Relaxed structures: P41212 MgAs4(103) on F-43m ZnS(110)

1 cell of MgAs4(103) on 6 of ZnS(110), with [010] along [001]; the film is strained by +0.5% and −0.6% in the plane and +0.1% along its normal. The learned potential PET-MAD placed the film on the substrate, for up to three pairs of terminations. DFT then relaxed up to 6 Å on each side of the interface, with the rest of the substrate held and the rest of the film rigid, and the same atoms of each slab alone.

The interface (96 As, 24 Mg, 60 S and 60 Zn atoms), relaxed in r2SCAN+rVV10:
240
Lattice="0 5.3705 0 -22.785 0 0 0 0 53.76" pbc="T T F"
S -18.989 4.121 6.556
S -15.192 4.121 6.556
S -11.394 4.121 6.556
S -7.597 4.121 6.556
S -3.799 4.121 6.556
S -0.002 4.121 6.556
Zn -20.889 3.067 7.122
Zn -17.092 3.067 7.122
Zn -13.294 3.067 7.122
Zn -9.497 3.067 7.122
Zn -5.699 3.067 7.122
Zn -1.902 3.067 7.122
Zn -18.986 5.366 8.497
Zn -15.188 5.366 8.497
Zn -11.391 5.366 8.497
Zn -7.593 5.366 8.497
Zn -3.796 5.366 8.497
Zn 0.002 5.366 8.497
S -20.885 1.343 8.598
S -17.088 1.343 8.598
S -13.29 1.343 8.598
S -9.493 1.343 8.598
S -5.695 1.343 8.598
S -1.898 1.343 8.598
Zn -20.885 2.696 10.504
Zn -17.087 2.696 10.504
Zn -13.29 2.696 10.504
Zn -9.493 2.696 10.504
Zn -5.695 2.696 10.504
Zn -1.898 2.696 10.504
S -18.986 4.047 10.455
S -15.189 4.047 10.455
S -11.391 4.047 10.455
S -7.594 4.047 10.455
S -3.796 4.047 10.455
S 0.001 4.047 10.455
Zn -18.988 0 12.375
Zn -15.19 0 12.375
Zn -11.393 0 12.375
Zn -7.595 0 12.375
Zn -3.797 0 12.375
Zn 0 0 12.375
S -20.886 1.343 12.375
S -17.089 1.343 12.375
S -13.291 1.343 12.375
S -9.494 1.343 12.375
S -5.696 1.343 12.375
S -1.899 1.343 12.375
Zn -20.886 2.685 14.274
Zn -17.089 2.685 14.274
Zn -13.291 2.685 14.274
Zn -9.494 2.685 14.274
Zn -5.696 2.685 14.274
Zn -1.899 2.685 14.274
S -18.988 4.028 14.274
S -15.19 4.028 14.274
S -11.393 4.028 14.274
S -7.595 4.028 14.274
S -3.797 4.028 14.274
S 0 4.028 14.274
Zn -18.988 0 16.172
Zn -15.19 0 16.172
Zn -11.393 0 16.172
Zn -7.595 0 16.172
Zn -3.797 0 16.172
Zn 0 0 16.172
S -20.886 1.343 16.172
S -17.089 1.343 16.172
S -13.291 1.343 16.172
S -9.494 1.343 16.172
S -5.696 1.343 16.172
S -1.899 1.343 16.172
Zn -20.886 2.685 18.071
Zn -17.089 2.685 18.071
Zn -13.291 2.685 18.071
Zn -9.494 2.685 18.071
Zn -5.696 2.685 18.071
Zn -1.899 2.685 18.071
S -18.988 4.028 18.071
S -15.19 4.028 18.071
S -11.393 4.028 18.071
S -7.595 4.028 18.071
S -3.797 4.028 18.071
S 0 4.028 18.071
Zn -15.186 0.067 19.91
S -17.133 1.323 19.938
S -13.259 1.343 19.883
Zn -11.36 0.011 19.983
Zn -7.595 0.004 19.966
S -20.906 1.349 20.01
S -1.894 1.312 19.995
S -9.464 1.384 20.018
S -5.689 1.358 20.014
Zn -22.761 5.335 19.995
Zn -19.03 5.352 19.97
Zn -3.808 5.362 19.957
Zn -13.266 2.801 21.701
S -15.237 4.026 21.712
Zn -17.112 2.722 21.775
Zn -1.824 2.626 21.91
Zn -9.537 2.731 21.945
S -3.761 3.945 21.858
S -22.761 3.969 21.896
S -19.032 3.999 21.854
S -11.357 4.123 21.929
S -7.579 4.059 21.92
Zn -20.875 2.558 22.028
Zn -5.714 2.657 21.984
Zn -3.868 0.229 23.364
S -13.373 1.365 23.393
Zn -7.577 0.363 23.472
Zn -15.126 5.359 23.569
S -17.082 1.38 23.681
Zn -11.48 0.242 23.811
Zn -18.96 5.261 23.806
S -20.898 1.182 23.939
S -1.867 1.236 23.857
Zn -22.723 5.108 23.926
S -5.642 1.41 23.959
S -9.46 1.532 23.953
As -16.767 2.59 25.709
As -18.92 3.75 25.708
As -22.777 3.488 25.786
As -15.135 4.351 25.75
As -2.262 2.533 25.895
As -13.146 2.921 25.913
As -11.4 4.594 26.026
Mg -9.264 3.016 26.115
Mg -20.707 1.824 26.496
As -6.702 3.313 26.62
As -18.691 0.152 27.285
Mg -4.542 4.601 27.427
As -0.026 5.213 27.477
Mg -16.051 0.829 27.634
As -2.278 0.789 27.601
As -6.267 1.261 27.919
As -13.621 2.019 28.102
As -11.884 0.304 28.153
As -8.145 5.108 28.213
As -9.855 1.645 28.292
As -20.654 2.645 29.109
As -19.116 4.474 29.437
As -17.078 3.057 29.484
As -0.007 3.741 29.493
As -3.99 3.29 29.659
As -15.389 4.777 29.69
Mg -12.885 3.736 30.037
As -6.218 2.422 30.087
As -10.352 2.896 30.299
Mg -1.948 1.693 30.402
Mg -8.186 4.387 30.938
As -22.53 0.205 31.043
Mg -19.985 1.138 31.333
As -3.904 5.099 31.271
As -6.114 0.609 31.701
As -17.495 2.208 31.693
As -15.862 0.416 31.825
As -10.155 1.005 31.801
As -13.822 1.817 31.921
As -12.316 5.317 32.177
As -1.701 2.647 32.929
As -0.172 4.507 33.185
As -20.916 3.113 33.278
As -3.854 3.705 33.31
As -7.903 3.313 33.415
As -19.271 4.899 33.406
As -10.101 2.398 33.845
Mg -16.787 3.811 33.769
As -14.237 2.873 34.066
Mg -5.822 1.713 34.171
Mg -12.068 4.387 34.719
As -3.627 0.205 34.825
Mg -1.082 1.138 35.115
As -7.786 5.099 35.053
As -9.996 0.609 35.483
As -21.376 2.208 35.475
As -19.744 0.416 35.607
As -14.037 1.005 35.583
As -17.704 1.817 35.702
As -16.197 5.317 35.959
As -5.583 2.647 36.71
As -4.054 4.507 36.967
As -2.013 3.113 37.059
As -7.735 3.705 37.092
As -11.784 3.313 37.197
As -0.367 4.899 37.187
As -13.983 2.398 37.627
Mg -20.669 3.811 37.55
As -18.118 2.873 37.848
Mg -9.704 1.713 37.953
Mg -15.949 4.387 38.501
As -7.508 0.205 38.607
As -11.668 5.099 38.834
Mg -4.963 1.138 38.897
As -13.878 0.609 39.264
As -2.473 2.208 39.257
As -0.841 0.416 39.388
As -17.919 1.005 39.365
As -21.586 1.817 39.484
As -20.079 5.317 39.74
As -9.465 2.647 40.492
As -7.935 4.507 40.749
As -5.895 3.113 40.841
As -11.617 3.705 40.873
As -15.666 3.313 40.979
As -4.249 4.899 40.969
Mg -1.765 3.811 41.332
As -17.865 2.398 41.408
As -22 2.873 41.629
Mg -13.585 1.713 41.735
Mg -19.826 4.35 42.296
As -11.392 0.211 42.361
As -15.542 5.083 42.608
Mg -8.849 1.098 42.716
As -17.759 0.574 42.973
As -6.367 2.171 43.016
As -4.698 0.42 43.174
As -21.763 1.029 43.159
As -2.697 1.887 43.256
As -1.163 0.036 43.383
As -13.486 2.672 44.242
As -11.833 4.411 44.428
As -9.82 3.021 44.63
As -15.539 3.858 44.798
As -8.174 4.819 44.786
As -19.506 3.288 44.905
Mg -5.691 3.714 45.093
As -21.757 2.399 45.226
Mg -17.392 1.501 45.408
As -3.067 2.884 45.487
Mg -0.917 4.508 45.816
Mg -12.662 0.992 46.049
As -15.21 0.247 46.369
As -19.447 5.135 46.403
As -10.314 2.174 46.841
As -21.641 0.59 46.875
As -2.877 0.961 46.887
As -6.57 1.846 46.886
As -8.593 0.444 46.978
As -5.039 0.152 47.251

The strained slab of P41212 MgAs4(103) alone (96 As and 24 Mg atoms), relaxed in r2SCAN+rVV10:
120
Lattice="0 5.3705 0 -22.785 0 0 0 0 35.84" pbc="T T F"
As -16.735 2.777 6.881
As -13.172 3.062 7.224
As -18.887 3.659 7.244
As -11.476 4.849 7.344
As -0.103 3.228 7.367
As -15.215 4.416 7.463
As -6.571 2.886 7.864
As -2.269 2.577 8.132
Mg -9.162 3.646 8.136
Mg -20.71 1.854 8.372
As -18.666 0.154 8.74
Mg -4.565 4.3 8.926
As -22.759 5.042 8.996
Mg -16.082 1.083 9.159
As -2.261 0.533 9.303
As -13.575 2.111 9.441
As -6.277 1.154 9.474
As -11.944 0.281 9.584
As -9.957 1.703 9.815
As -8.325 5.316 10.01
As -20.592 2.688 10.847
As -19.05 4.544 10.973
As -17.05 3.092 11.083
As -22.763 3.706 11.1
As -15.39 4.861 11.222
As -4.004 3.233 11.292
Mg -12.918 3.749 11.531
As -6.225 2.374 11.658
As -10.385 2.857 11.898
Mg -1.935 1.647 12.005
Mg -8.191 4.363 12.532
As -22.534 0.182 12.637
Mg -19.989 1.115 12.927
As -3.909 5.075 12.865
As -6.119 0.586 13.295
As -17.5 2.184 13.287
As -15.867 0.393 13.419
As -10.16 0.981 13.395
As -13.827 1.793 13.514
As -12.32 5.293 13.771
As -1.706 2.623 14.523
As -0.177 4.483 14.779
As -20.921 3.09 14.871
As -3.858 3.681 14.904
As -7.907 3.29 15.009
As -19.275 4.876 14.999
As -10.106 2.374 15.439
Mg -16.791 3.787 15.363
As -14.241 2.849 15.66
Mg -5.826 1.69 15.765
Mg -12.072 4.363 16.313
As -3.631 0.182 16.419
As -7.791 5.075 16.646
Mg -1.086 1.115 16.709
As -10.001 0.586 17.077
As -21.381 2.184 17.069
As -19.749 0.393 17.2
As -14.042 0.981 17.177
As -17.709 1.793 17.296
As -16.202 5.293 17.552
As -5.588 2.623 18.304
As -4.058 4.483 18.561
As -2.018 3.09 18.653
As -7.74 3.681 18.685
As -11.789 3.29 18.791
As -0.372 4.876 18.781
Mg -20.673 3.787 19.144
As -13.988 2.374 19.221
As -18.123 2.849 19.442
Mg -9.708 1.69 19.547
Mg -15.954 4.363 20.095
As -7.513 0.182 20.201
As -11.673 5.075 20.428
Mg -4.968 1.115 20.49
As -13.883 0.586 20.858
As -2.478 2.184 20.851
As -0.846 0.393 20.982
As -17.924 0.981 20.959
As -21.591 1.793 21.078
As -20.084 5.293 21.334
As -9.47 2.623 22.086
As -7.94 4.483 22.343
As -5.9 3.09 22.435
As -11.622 3.681 22.467
As -15.671 3.29 22.573
As -4.254 4.876 22.563
Mg -1.77 3.787 22.926
As -17.87 2.374 23.002
As -22.005 2.849 23.223
Mg -13.59 1.69 23.328
Mg -19.831 4.326 23.89
As -11.397 0.187 23.955
As -15.547 5.059 24.202
Mg -8.854 1.074 24.31
As -17.764 0.55 24.567
As -6.372 2.147 24.61
As -4.703 0.397 24.768
As -21.767 1.006 24.752
As -2.701 1.863 24.85
As -1.168 0.012 24.977
As -13.491 2.648 25.836
As -11.838 4.387 26.022
As -9.825 2.997 26.224
As -15.544 3.834 26.392
As -8.179 4.795 26.38
As -19.51 3.264 26.499
Mg -5.696 3.69 26.687
As -21.762 2.375 26.82
Mg -17.396 1.478 27.002
As -3.071 2.861 27.08
Mg -0.922 4.484 27.41
Mg -12.666 0.968 27.643
As -15.215 0.223 27.963
As -19.452 5.112 27.997
As -10.318 2.151 28.435
As -21.646 0.566 28.469
As -2.882 0.937 28.48
As -6.575 1.822 28.48
As -8.598 0.421 28.572
As -5.044 0.128 28.845

The interface (96 As, 24 Mg, 60 S and 60 Zn atoms), relaxed in r2SCAN+rVV10:
240
Lattice="0 5.3705 0 -22.785 0 0 0 0 56" pbc="T T F"
S -18.989 4.121 6.785
S -15.192 4.121 6.785
S -11.394 4.121 6.785
S -7.597 4.121 6.785
S -3.799 4.121 6.785
S -0.002 4.121 6.785
Zn -20.889 3.067 7.35
Zn -17.092 3.067 7.35
Zn -13.294 3.067 7.35
Zn -9.497 3.067 7.35
Zn -5.699 3.067 7.35
Zn -1.902 3.067 7.35
Zn -18.986 5.366 8.725
Zn -15.188 5.366 8.725
Zn -11.391 5.366 8.725
Zn -7.593 5.366 8.725
Zn -3.796 5.366 8.725
Zn 0.002 5.366 8.725
S -20.885 1.343 8.827
S -17.088 1.343 8.827
S -13.29 1.343 8.827
S -9.493 1.343 8.827
S -5.695 1.343 8.827
S -1.898 1.343 8.827
Zn -20.885 2.696 10.733
Zn -17.087 2.696 10.733
Zn -13.29 2.696 10.733
Zn -9.493 2.696 10.733
Zn -5.695 2.696 10.733
Zn -1.898 2.696 10.733
S -18.986 4.047 10.684
S -15.189 4.047 10.684
S -11.391 4.047 10.684
S -7.594 4.047 10.684
S -3.796 4.047 10.684
S 0.001 4.047 10.684
Zn -18.988 0 12.604
Zn -15.19 0 12.604
Zn -11.393 0 12.604
Zn -7.595 0 12.604
Zn -3.797 0 12.604
Zn 0 0 12.604
S -20.886 1.343 12.604
S -17.089 1.343 12.604
S -13.291 1.343 12.604
S -9.494 1.343 12.604
S -5.696 1.343 12.604
S -1.899 1.343 12.604
Zn -20.886 2.685 14.502
Zn -17.089 2.685 14.502
Zn -13.291 2.685 14.502
Zn -9.494 2.685 14.502
Zn -5.696 2.685 14.502
Zn -1.899 2.685 14.502
S -18.988 4.028 14.502
S -15.19 4.028 14.502
S -11.393 4.028 14.502
S -7.595 4.028 14.502
S -3.797 4.028 14.502
S 0 4.028 14.502
Zn -18.988 0 16.401
Zn -15.19 0 16.401
Zn -11.393 0 16.401
Zn -7.595 0 16.401
Zn -3.797 0 16.401
Zn 0 0 16.401
S -20.886 1.343 16.401
S -17.089 1.343 16.401
S -13.291 1.343 16.401
S -9.494 1.343 16.401
S -5.696 1.343 16.401
S -1.899 1.343 16.401
Zn -20.886 2.685 18.3
Zn -17.089 2.685 18.3
Zn -13.291 2.685 18.3
Zn -9.494 2.685 18.3
Zn -5.696 2.685 18.3
Zn -1.899 2.685 18.3
S -18.988 4.028 18.3
S -15.19 4.028 18.3
S -11.393 4.028 18.3
S -7.595 4.028 18.3
S -3.797 4.028 18.3
S 0 4.028 18.3
Zn -18.962 0.059 20.121
S -20.918 1.294 20.135
Zn -11.36 0.016 20.201
Zn -7.612 0.011 20.204
S -17.038 1.333 20.164
S -13.277 1.377 20.242
S -9.491 1.394 20.245
S -5.707 1.359 20.192
S -1.931 1.361 20.225
Zn -3.829 5.369 20.204
Zn -0.085 5.369 20.158
Zn -15.119 5.343 20.252
Zn -20.888 2.742 21.908
S -18.987 4.015 21.946
Zn -17.029 2.749 21.982
S -0.073 3.932 22.011
Zn -5.676 2.701 22.121
S -11.371 4.056 22.125
S -7.583 4.073 22.127
S -3.792 4.065 22.114
Zn -2.035 2.587 22.236
Zn -13.277 2.698 22.198
Zn -9.454 2.695 22.249
S -15.171 4.093 22.261
Zn -0.265 0.189 23.52
Zn -11.308 0.361 23.675
Zn -7.527 0.373 23.719
S -20.996 1.26 23.725
S -17.185 1.231 23.759
Zn -19.096 5.26 23.88
Zn -3.938 0.035 24.018
S -5.657 1.543 24.057
Zn -15.053 0.108 24.23
S -1.962 1.383 24.221
S -13.202 1.504 24.157
S -9.444 1.47 24.215
As -21.453 2.648 25.503
As -17.159 2.732 25.512
As -19.32 3.804 25.747
As -3.744 4.529 26.366
As -14.976 0.378 26.756
As -6.073 5.26 26.831
As -21.607 0.927 27.222
As -17.235 1.133 27.316
Mg -1.543 0.292 27.436
Mg -12.825 2.04 27.596
As -10.914 3.868 27.637
Mg -19.39 4.66 28.202
As -4.903 3.659 28.346
As -14.942 3.893 28.354
As -6.215 1.593 28.536
Mg -8.747 2.576 28.516
As -17.171 3.065 28.793
As -21.381 2.714 28.865
As -2.471 2.142 29.013
As -0.749 3.788 29.216
As -12.838 1.016 30.026
As -11.365 4.449 29.982
As -15.006 0.008 30.329
As -9.408 0.558 30.303
As -7.715 4.197 30.428
As -19.104 0.476 30.509
Mg -5.266 0.064 30.718
As -21.337 1.314 30.893
As -2.679 0.865 31.067
Mg -17.002 2.032 31.264
Mg -0.51 4.705 31.747
As -14.854 3.516 31.852
Mg -12.309 2.583 32.142
As -19.013 3.993 32.08
As -9.819 1.513 32.502
As -21.223 3.112 32.51
As -2.479 2.716 32.61
As -8.186 3.305 32.634
As -6.146 1.904 32.73
As -4.639 3.775 32.986
As -16.81 1.074 33.738
As -15.281 4.585 33.994
As -18.962 0.016 34.119
As -13.24 0.608 34.086
As -0.226 0.408 34.224
As -11.594 4.192 34.215
Mg -9.111 5.281 34.578
As -2.425 1.324 34.654
As -6.56 0.848 34.875
Mg -20.93 2.008 34.98
Mg -4.391 4.705 35.528
As -18.735 3.516 35.634
Mg -16.19 2.583 35.924
As -0.11 3.993 35.861
As -13.7 1.513 36.284
As -2.32 3.112 36.292
As -6.361 2.716 36.392
As -12.068 3.305 36.416
As -10.028 1.904 36.511
As -8.521 3.775 36.767
As -20.692 1.074 37.519
As -19.162 4.585 37.776
As -0.059 0.016 37.901
As -17.122 0.608 37.868
As -4.108 0.408 38.006
As -15.476 4.192 37.996
As -6.307 1.324 38.436
Mg -12.992 5.281 38.359
As -10.442 0.848 38.656
Mg -2.027 2.008 38.762
Mg -8.273 4.705 39.31
As -22.617 3.516 39.416
As -3.992 3.993 39.643
Mg -20.072 2.583 39.705
As -17.582 1.513 40.066
As -6.202 3.112 40.073
As -10.243 2.716 40.174
As -15.95 3.305 40.197
As -13.91 1.904 40.293
As -12.403 3.775 40.549
As -1.789 1.074 41.301
As -21.004 0.608 41.65
As -0.259 4.585 41.558
As -3.941 0.016 41.682
As -7.99 0.408 41.787
As -19.358 4.192 41.778
Mg -16.874 5.281 42.141
As -10.189 1.324 42.217
As -14.324 0.848 42.438
Mg -5.909 2.008 42.544
Mg -12.178 4.715 43.109
As -3.709 3.534 43.203
As -7.876 3.999 43.422
Mg -1.157 2.674 43.532
As -21.511 1.532 43.815
As -10.084 3.127 43.812
As -14.132 2.725 43.916
As -19.782 3.209 43.955
As -16.323 3.663 44.191
As -17.815 1.714 44.254
As -5.743 1.077 45.016
As -4.106 4.709 45.286
As -2.076 0.751 45.449
As -7.882 0.017 45.479
As -11.95 0.442 45.591
Mg -20.48 5.253 45.606
As -0.397 4.283 45.765
As -14.117 1.433 46.022
Mg -9.886 2.032 46.242
As -18.23 0.927 46.504
Mg -15.976 4.834 46.473
Mg -5.147 2.802 46.867
As -7.71 3.586 47.091
As -11.818 3.932 47.105
As -2.664 1.724 47.594
As -14.051 3.166 47.714
As -1.192 3.494 47.888
As -9.663 1.28 48.778
As -8.463 4.609 49.219
As -10.958 4.707 49.309

The strained slab of P41212 MgAs4(103) alone (96 As and 24 Mg atoms), relaxed in r2SCAN+rVV10:
120
Lattice="0 5.3705 0 -22.785 0 0 0 0 38.4" pbc="T T F"
As -18.26 2.107 7.005
As -20.766 1.982 7.095
As -19.584 4.039 7.498
As -4.931 1.012 8.419
As -15.207 0.56 8.588
As -3.755 4.346 8.633
As -21.557 0.965 9.223
As -17.424 1.331 9.219
Mg -1.373 0.202 9.397
Mg -13.247 2.239 9.794
As -10.98 3.757 9.806
Mg -19.358 4.787 10.073
As -15.14 4.202 10.297
As -5.983 1.647 10.531
Mg -8.766 2.593 10.668
As -17.3 3.193 10.759
As -21.366 2.757 10.851
As -4.376 3.488 10.861
As -2.338 2.106 11.065
As -0.708 3.866 11.296
As -12.899 1.074 12.109
As -11.419 4.493 12.073
As -15.076 0.1 12.418
As -9.434 0.58 12.371
As -19.15 0.504 12.517
As -7.712 4.249 12.49
Mg -5.303 0.079 12.81
As -21.359 1.387 12.92
As -2.743 0.929 13.139
Mg -17.024 2.079 13.23
Mg -0.536 4.775 13.798
As -14.88 3.586 13.903
As -19.04 4.063 14.131
Mg -12.335 2.653 14.193
As -9.845 1.583 14.553
As -21.25 3.182 14.561
As -2.506 2.787 14.661
As -8.212 3.375 14.685
As -6.172 1.974 14.781
As -4.666 3.845 15.037
As -16.837 1.144 15.789
As -15.307 4.655 16.045
As -13.267 0.678 16.137
As -18.989 0.086 16.17
As -0.253 0.478 16.275
As -11.621 4.262 16.266
Mg -9.137 5.351 16.629
As -2.452 1.394 16.705
As -6.587 0.918 16.926
Mg -20.957 2.078 17.031
Mg -4.418 4.775 17.579
As -18.762 3.586 17.685
As -0.137 4.063 17.913
Mg -16.217 2.653 17.975
As -13.727 1.583 18.335
As -2.346 3.182 18.343
As -6.387 2.787 18.443
As -12.094 3.375 18.467
As -10.054 1.974 18.562
As -8.547 3.845 18.819
As -20.718 1.144 19.57
As -19.189 4.655 19.827
As -17.148 0.678 19.919
As -0.086 0.086 19.952
As -15.503 4.262 20.047
As -4.135 0.478 20.057
Mg -13.019 5.351 20.41
As -6.333 1.394 20.487
As -10.469 0.918 20.708
Mg -2.054 2.078 20.813
Mg -8.3 4.775 21.361
As -22.644 3.586 21.467
As -4.018 4.063 21.694
Mg -20.099 2.653 21.757
As -17.609 1.583 22.117
As -6.228 3.182 22.125
As -10.269 2.787 22.225
As -15.976 3.375 22.248
As -13.936 1.974 22.344
As -12.429 3.845 22.6
As -1.815 1.144 23.352
As -0.286 4.655 23.609
As -3.967 0.086 23.733
As -21.03 0.678 23.701
As -8.017 0.478 23.839
As -19.384 4.262 23.829
Mg -16.901 5.351 24.192
As -10.215 1.394 24.268
As -14.35 0.918 24.489
Mg -5.935 2.078 24.595
Mg -12.204 4.785 25.16
As -3.735 3.604 25.255
As -7.902 4.069 25.473
Mg -1.184 2.744 25.583
As -21.537 1.602 25.866
As -10.11 3.197 25.864
As -14.159 2.796 25.967
As -19.809 3.279 26.006
As -16.349 3.733 26.242
As -17.841 1.784 26.305
As -5.77 1.147 27.067
As -4.133 4.779 27.337
As -7.909 0.087 27.53
As -2.103 0.821 27.5
As -11.976 0.512 27.642
Mg -20.507 5.323 27.657
As -0.424 4.353 27.816
As -14.144 1.504 28.073
Mg -9.912 2.102 28.293
Mg -16.003 4.904 28.524
As -18.256 0.997 28.555
Mg -5.173 2.872 28.919
As -7.736 3.656 29.143
As -11.845 4.002 29.157
As -2.691 1.794 29.645
As -14.078 3.236 29.765
As -1.219 3.564 29.939
As -9.689 1.35 30.829
As -8.489 4.679 31.27
As -10.985 4.777 31.361
